Relaxed structures from a DFT study of SiCl2OCH(CH3)2 adsorbed on Si/Ti-terminated Ti5Si3(0001)

They can include metastable forms and reference structures, such as a clean host or a free molecule. Learned potentials proposed many of the starting structures, and made any amorphous part.

A slab (C3Cl2H7OSi37Ti54, net moment 0.4 μB), relaxed in rev-vdW-DF2 with the first 48 atoms held:
104
Lattice="12.894 0 0 -6.447 11.1665 0 0 0 27.5" pbc="T T F"
Si 6.447 0.807 6
Si 2.525 1.458 6
Si 10.369 1.458 6
Ti 0 1.858 6
Ti 4.838 2.793 6
Ti 8.056 2.793 6
Si 0 4.529 6
Si 3.922 5.18 6
Si 8.972 5.18 6
Ti 6.447 5.58 6
Ti -1.609 6.515 6
Ti 1.609 6.515 6
Si 6.447 8.251 6
Si -2.525 8.902 6
Si 2.525 8.902 6
Ti 0 9.303 6
Ti -4.838 10.237 6
Ti 4.838 10.237 6
Ti 4.298 0 7.276
Ti 8.596 0 7.276
Ti -2.149 3.722 7.276
Ti 2.149 3.722 7.276
Ti -4.298 7.444 7.276
Ti 4.298 7.444 7.276
Ti 1.609 0.929 8.552
Ti 11.285 0.929 8.552
Ti 6.447 1.864 8.552
Si 3.922 2.264 8.552
Si 8.972 2.264 8.552
Si 0 2.915 8.552
Ti 4.838 4.651 8.552
Ti 8.056 4.651 8.552
Ti 0 5.586 8.552
Si -2.525 5.987 8.552
Si 2.525 5.987 8.552
Si 6.447 6.637 8.552
Ti -1.609 8.373 8.552
Ti 1.609 8.373 8.552
Ti 6.447 9.308 8.552
Si -3.922 9.709 8.552
Si 3.922 9.709 8.552
Si 0 10.36 8.552
Ti 4.298 0 9.829
Ti 8.596 0 9.829
Ti -2.149 3.722 9.829
Ti 2.149 3.722 9.829
Ti -4.298 7.444 9.829
Ti 4.298 7.444 9.829
Ti 4.864 2.809 11.047
Ti 8.022 2.813 11.041
Ti 6.447 5.541 11.041
Si 6.446 0.774 11.122
Si 2.563 1.48 11.117
Si 10.324 1.484 11.12
Ti -0.003 1.828 11.088
Si 0 4.502 11.076
Si 3.892 5.197 11.122
Si 9.001 5.197 11.129
Ti -1.576 6.535 11.074
Ti 1.577 6.534 11.073
Si 6.447 8.2 11.119
Si -2.549 8.917 11.077
Si 2.547 8.915 11.076
Ti -0.001 9.266 11.073
Ti -4.865 10.25 11.086
Ti 4.864 10.253 11.091
Ti -2.122 3.746 12.537
Ti 2.122 3.74 12.536
Ti -4.265 7.455 12.535
Ti 4.263 7.461 12.532
Ti -2.145 11.135 12.535
Ti 2.145 11.129 12.532
Ti 1.596 0.921 13.472
Ti 11.283 0.931 13.48
Si 8.967 2.263 13.546
Ti 0.009 5.561 13.461
Si 6.441 6.634 13.544
Ti -1.626 8.395 13.46
Ti 1.626 8.383 13.462
Ti 6.447 9.31 13.477
Ti 6.437 1.839 13.558
Si 3.913 2.26 13.574
Ti 4.807 4.657 13.556
Ti 8.121 4.691 13.611
Si 0 2.874 13.704
Si -2.458 6.026 13.669
Si 2.478 6.015 13.67
Si -3.958 9.729 13.702
Si 3.959 9.731 13.707
Si 0.001 10.306 13.671
Si 6.459 3.725 15.324
O 7.862 4.521 15.792
Cl 6.515 1.81 16.286
Cl 4.836 4.743 16.287
H -3.99 6.949 16.313
H -2.471 4.835 16.51
H 7.237 6.865 16.945
C 8.349 5.01 17.094
C 8.269 6.523 17.106
H 9.744 3.36 17.252
C 9.747 4.458 17.293
H 7.661 4.585 17.844
H 8.617 6.906 18.077
H -2.757 4.774 18.272

A slab (C3Cl2H7OSi37Ti54, net moment 0.4 μB), relaxed in rev-vdW-DF2 with the first 48 atoms held:
104
Lattice="12.894 0 0 -6.447 11.1665 0 0 0 27.5" pbc="T T F"
Si 6.447 0.807 6
Si 2.525 1.458 6
Si 10.369 1.458 6
Ti 0 1.858 6
Ti 4.838 2.793 6
Ti 8.056 2.793 6
Si 0 4.529 6
Si 3.922 5.18 6
Si 8.972 5.18 6
Ti 6.447 5.58 6
Ti -1.609 6.515 6
Ti 1.609 6.515 6
Si 6.447 8.251 6
Si -2.525 8.902 6
Si 2.525 8.902 6
Ti 0 9.303 6
Ti -4.838 10.237 6
Ti 4.838 10.237 6
Ti 4.298 0 7.276
Ti 8.596 0 7.276
Ti -2.149 3.722 7.276
Ti 2.149 3.722 7.276
Ti -4.298 7.444 7.276
Ti 4.298 7.444 7.276
Ti 1.609 0.929 8.552
Ti 11.285 0.929 8.552
Ti 6.447 1.864 8.552
Si 3.922 2.264 8.552
Si 8.972 2.264 8.552
Si 0 2.915 8.552
Ti 4.838 4.651 8.552
Ti 8.056 4.651 8.552
Ti 0 5.586 8.552
Si -2.525 5.987 8.552
Si 2.525 5.987 8.552
Si 6.447 6.637 8.552
Ti -1.609 8.373 8.552
Ti 1.609 8.373 8.552
Ti 6.447 9.308 8.552
Si -3.922 9.709 8.552
Si 3.922 9.709 8.552
Si 0 10.36 8.552
Ti 4.298 0 9.829
Ti 8.596 0 9.829
Ti -2.149 3.722 9.829
Ti 2.149 3.722 9.829
Ti -4.298 7.444 9.829
Ti 4.298 7.444 9.829
Ti 4.872 2.812 11.041
Ti 8.022 2.813 11.04
Ti 6.447 5.55 11.047
Si 6.447 0.772 11.129
Si 2.57 1.483 11.12
Si 10.324 1.484 11.12
Ti 0 1.827 11.091
Si 0 4.503 11.076
Si 3.893 5.197 11.122
Si 9 5.197 11.121
Ti -1.578 6.534 11.074
Ti 1.577 6.534 11.072
Si 6.447 8.207 11.117
Si -2.55 8.916 11.077
Si 2.549 8.915 11.076
Ti 0 9.264 11.074
Ti -4.862 10.255 11.086
Ti 4.862 10.255 11.088
Ti -2.118 3.745 12.532
Ti 2.117 3.743 12.532
Ti -4.269 7.456 12.536
Ti 4.269 7.459 12.536
Ti -2.141 11.132 12.536
Ti 2.142 11.131 12.536
Ti 1.61 0.929 13.478
Ti 11.283 0.93 13.479
Si 3.922 2.271 13.545
Si 8.972 2.27 13.544
Ti 0 5.566 13.462
Ti -1.636 8.378 13.461
Ti 1.635 8.377 13.46
Ti 6.447 9.323 13.472
Ti 6.447 1.788 13.609
Ti 4.819 4.674 13.556
Ti 8.075 4.674 13.557
Si 6.447 6.647 13.575
Si 0 2.872 13.708
Si -2.477 6.013 13.672
Si 2.478 6.012 13.669
Si -3.957 9.729 13.702
Si 3.958 9.73 13.705
Si 0 10.283 13.668
Si 6.448 3.711 15.325
O 6.452 2.098 15.787
Cl 4.757 4.608 16.289
Cl 8.138 4.612 16.288
H -1.357 11.032 16.394
H 1.253 10.983 16.438
H 8.57 1.211 17.136
H 4.25 1.291 17.064
C 6.413 1.424 17.096
C 5.123 0.633 17.182
C 7.67 0.586 17.225
H 6.416 2.234 17.845
H 5.057 0.134 18.16
H 7.686 0.085 18.204

A slab (C3Cl2H7OSi37Ti54, net moment 2 μB), relaxed in rev-vdW-DF2 with the first 48 atoms held:
104
Lattice="12.894 0 0 -6.447 11.1665 0 0 0 27.5" pbc="T T F"
Si 6.447 0.807 6
Si 2.525 1.458 6
Si 10.369 1.458 6
Ti 0 1.858 6
Ti 4.838 2.793 6
Ti 8.056 2.793 6
Si 0 4.529 6
Si 3.922 5.18 6
Si 8.972 5.18 6
Ti 6.447 5.58 6
Ti -1.609 6.515 6
Ti 1.609 6.515 6
Si 6.447 8.251 6
Si -2.525 8.902 6
Si 2.525 8.902 6
Ti 0 9.303 6
Ti -4.838 10.237 6
Ti 4.838 10.237 6
Ti 4.298 0 7.276
Ti 8.596 0 7.276
Ti -2.149 3.722 7.276
Ti 2.149 3.722 7.276
Ti -4.298 7.444 7.276
Ti 4.298 7.444 7.276
Ti 1.609 0.929 8.552
Ti 11.285 0.929 8.552
Ti 6.447 1.864 8.552
Si 3.922 2.264 8.552
Si 8.972 2.264 8.552
Si 0 2.915 8.552
Ti 4.838 4.651 8.552
Ti 8.056 4.651 8.552
Ti 0 5.586 8.552
Si -2.525 5.987 8.552
Si 2.525 5.987 8.552
Si 6.447 6.637 8.552
Ti -1.609 8.373 8.552
Ti 1.609 8.373 8.552
Ti 6.447 9.308 8.552
Si -3.922 9.709 8.552
Si 3.922 9.709 8.552
Si 0 10.36 8.552
Ti 4.298 0 9.829
Ti 8.596 0 9.829
Ti -2.149 3.722 9.829
Ti 2.149 3.722 9.829
Ti -4.298 7.444 9.829
Ti 4.298 7.444 9.829
Ti 6.453 5.524 11.017
Ti -1.562 6.546 11.017
Ti -4.884 10.257 11.039
Si 6.453 0.775 11.092
Si 2.551 1.475 11.086
Si 10.343 1.465 11.085
Ti 0 1.836 11.071
Ti 4.857 2.802 11.071
Ti 8.032 2.811 11.106
Si 0.004 4.495 11.084
Si 3.892 5.193 11.083
Ti 1.592 6.527 11.071
Si 2.547 8.924 11.088
Ti -0.002 9.271 11.099
Ti 4.869 10.248 11.101
Si 9.019 5.199 11.176
Si 6.44 8.2 11.169
Si -2.558 8.931 11.158
Ti 4.325 0.024 12.532
Ti 2.151 3.721 12.533
Ti 10.755 3.668 12.528
Ti -4.295 7.454 12.503
Ti 4.249 7.46 12.523
Ti 8.603 0.005 12.555
Ti 1.562 0.938 13.442
Ti 4.86 4.598 13.432
Ti 0.035 5.623 13.434
Si -2.43 5.98 13.434
Si 6.394 6.561 13.435
Ti 11.306 0.935 13.465
Ti 6.432 1.87 13.472
Ti 1.614 8.357 13.471
Si -3.964 9.789 13.496
Si 3.931 2.27 13.677
Si 8.925 2.291 13.708
Si 0.005 2.908 13.676
Ti 8.131 4.709 13.722
Si 2.519 5.985 13.674
Ti -1.685 8.404 13.691
Ti 6.458 9.2 13.709
Si 3.964 9.735 13.694
Si 0.006 10.315 13.687
Si 8.597 7.343 14.904
O 8.411 5.795 15.631
Cl -2.533 8.122 16.12
Cl 7.049 8.5 16.124
H 9.409 3.551 16.702
H 6.832 3.9 16.693
C 8.346 5.402 17.049
H -2.432 4.939 17.094
H 6.182 5.523 17.077
C 9.501 4.458 17.321
C 6.979 4.802 17.311
H 8.47 6.334 17.625
H 9.499 4.158 18.379
H 6.89 4.513 18.368

A slab (C3Cl2H7OSi37Ti54, net moment 2 μB), relaxed in rev-vdW-DF2 with the first 48 atoms held:
104
Lattice="12.894 0 0 -6.447 11.1665 0 0 0 27.5" pbc="T T F"
Si 6.447 0.807 6
Si 2.525 1.458 6
Si 10.369 1.458 6
Ti 0 1.858 6
Ti 4.838 2.793 6
Ti 8.056 2.793 6
Si 0 4.529 6
Si 3.922 5.18 6
Si 8.972 5.18 6
Ti 6.447 5.58 6
Ti -1.609 6.515 6
Ti 1.609 6.515 6
Si 6.447 8.251 6
Si -2.525 8.902 6
Si 2.525 8.902 6
Ti 0 9.303 6
Ti -4.838 10.237 6
Ti 4.838 10.237 6
Ti 4.298 0 7.276
Ti 8.596 0 7.276
Ti -2.149 3.722 7.276
Ti 2.149 3.722 7.276
Ti -4.298 7.444 7.276
Ti 4.298 7.444 7.276
Ti 1.609 0.929 8.552
Ti 11.285 0.929 8.552
Ti 6.447 1.864 8.552
Si 3.922 2.264 8.552
Si 8.972 2.264 8.552
Si 0 2.915 8.552
Ti 4.838 4.651 8.552
Ti 8.056 4.651 8.552
Ti 0 5.586 8.552
Si -2.525 5.987 8.552
Si 2.525 5.987 8.552
Si 6.447 6.637 8.552
Ti -1.609 8.373 8.552
Ti 1.609 8.373 8.552
Ti 6.447 9.308 8.552
Si -3.922 9.709 8.552
Si 3.922 9.709 8.552
Si 0 10.36 8.552
Ti 4.298 0 9.829
Ti 8.596 0 9.829
Ti -2.149 3.722 9.829
Ti 2.149 3.722 9.829
Ti -4.298 7.444 9.829
Ti 4.298 7.444 9.829
Ti -1.576 6.535 11.039
Ti 1.575 6.536 11.037
Ti 0 9.271 11.048
Si 6.447 0.763 11.117
Si 2.549 1.471 11.077
Si 10.344 1.472 11.079
Ti 0 1.822 11.08
Ti 4.862 2.811 11.087
Ti 8.031 2.811 11.085
Si 0 4.496 11.119
Si 3.876 5.207 11.12
Si 9.017 5.206 11.122
Ti 6.447 5.551 11.091
Si 6.447 8.227 11.075
Si -2.554 8.92 11.126
Si 2.553 8.919 11.122
Ti -4.87 10.257 11.072
Ti 4.869 10.257 11.075
Ti 4.271 0.014 12.537
Ti 8.624 0.009 12.536
Ti 2.137 3.687 12.535
Ti 10.758 3.688 12.538
Ti 4.331 7.47 12.532
Ti 8.563 7.468 12.532
Ti 1.635 0.935 13.462
Ti 11.258 0.938 13.465
Ti 6.447 1.878 13.472
Ti 4.842 4.65 13.474
Ti 8.056 4.651 13.48
Si -2.529 5.992 13.542
Si 2.527 5.993 13.535
Ti 6.448 9.29 13.461
Ti 0.001 5.524 13.586
Ti -1.625 8.392 13.566
Ti 1.628 8.394 13.562
Si 0 10.367 13.577
Si 3.957 2.288 13.703
Si 8.937 2.285 13.697
Si 0.001 2.843 13.686
Si 6.447 6.596 13.709
Si -3.968 9.736 13.668
Si 3.971 9.736 13.675
Si -0.002 7.401 15.336
O -0.035 5.775 15.766
H 2.087 4.192 16.135
Cl -1.693 8.348 16.263
Cl 1.681 8.327 16.291
H -0.33 3.988 16.68
C 0.21 4.916 16.937
C 1.693 4.63 17.064
H 2.255 5.547 17.293
H 1.856 3.908 17.88
H -1.474 5.758 18.015
C -0.405 5.555 18.166
H 0.105 6.496 18.42
H -0.299 4.872 19.021

A slab (C3Cl2H7OSi37Ti54, net moment 2 μB), relaxed in rev-vdW-DF2 with the first 48 atoms held:
104
Lattice="12.894 0 0 -6.447 11.1665 0 0 0 27.5" pbc="T T F"
Si 6.447 0.807 6
Si 2.525 1.458 6
Si 10.369 1.458 6
Ti 0 1.858 6
Ti 4.838 2.793 6
Ti 8.056 2.793 6
Si 0 4.529 6
Si 3.922 5.18 6
Si 8.972 5.18 6
Ti 6.447 5.58 6
Ti -1.609 6.515 6
Ti 1.609 6.515 6
Si 6.447 8.251 6
Si -2.525 8.902 6
Si 2.525 8.902 6
Ti 0 9.303 6
Ti -4.838 10.237 6
Ti 4.838 10.237 6
Ti 4.298 0 7.276
Ti 8.596 0 7.276
Ti -2.149 3.722 7.276
Ti 2.149 3.722 7.276
Ti -4.298 7.444 7.276
Ti 4.298 7.444 7.276
Ti 1.609 0.929 8.552
Ti 11.285 0.929 8.552
Ti 6.447 1.864 8.552
Si 3.922 2.264 8.552
Si 8.972 2.264 8.552
Si 0 2.915 8.552
Ti 4.838 4.651 8.552
Ti 8.056 4.651 8.552
Ti 0 5.586 8.552
Si -2.525 5.987 8.552
Si 2.525 5.987 8.552
Si 6.447 6.637 8.552
Ti -1.609 8.373 8.552
Ti 1.609 8.373 8.552
Ti 6.447 9.308 8.552
Si -3.922 9.709 8.552
Si 3.922 9.709 8.552
Si 0 10.36 8.552
Ti 4.298 0 9.829
Ti 8.596 0 9.829
Ti -2.149 3.722 9.829
Ti 2.149 3.722 9.829
Ti -4.298 7.444 9.829
Ti 4.298 7.444 9.829
Ti 6.453 5.523 11.014
Ti -1.564 6.545 11.02
Ti -4.886 10.258 11.036
Si 6.453 0.775 11.092
Si 2.552 1.475 11.085
Si 10.345 1.464 11.083
Ti 0.001 1.835 11.07
Ti 4.857 2.802 11.071
Ti 8.033 2.81 11.106
Si 0.003 4.495 11.085
Si 3.892 5.193 11.082
Ti 1.591 6.527 11.072
Si 2.546 8.924 11.087
Ti -0.004 9.271 11.098
Ti 4.869 10.246 11.101
Si 9.018 5.199 11.171
Si 6.442 8.198 11.172
Si -2.561 8.931 11.161
Ti 4.324 0.026 12.53
Ti 2.152 3.721 12.533
Ti 10.752 3.668 12.529
Ti -4.293 7.449 12.517
Ti 4.244 7.463 12.522
Ti 8.604 0.007 12.555
Ti 1.563 0.935 13.44
Ti 4.86 4.598 13.432
Ti 0.037 5.617 13.437
Si -2.426 5.977 13.444
Si 6.388 6.566 13.428
Ti 11.304 0.935 13.466
Ti 6.432 1.871 13.472
Ti 1.613 8.357 13.469
Si -3.962 9.785 13.493
Si 3.932 2.27 13.678
Si 8.924 2.292 13.715
Si 0.006 2.906 13.671
Ti 8.126 4.711 13.704
Si 2.519 5.986 13.677
Ti -1.682 8.407 13.688
Ti 6.458 9.205 13.705
Si 3.964 9.735 13.696
Si 0.007 10.317 13.684
Si 8.582 7.306 14.929
O 8.4 5.739 15.635
Cl -2.527 8.147 16.096
Cl 7.05 8.52 16.121
H 6.135 4.461 16.271
H 8.514 4.12 16.855
C 8.082 5.131 16.946
C 6.576 5.027 17.109
H 6.108 6.021 17.151
H -3.039 5.929 17.91
H 6.344 4.486 18.038
C 8.77 5.876 18.072
H 8.375 6.896 18.184
H 8.588 5.336 19.013
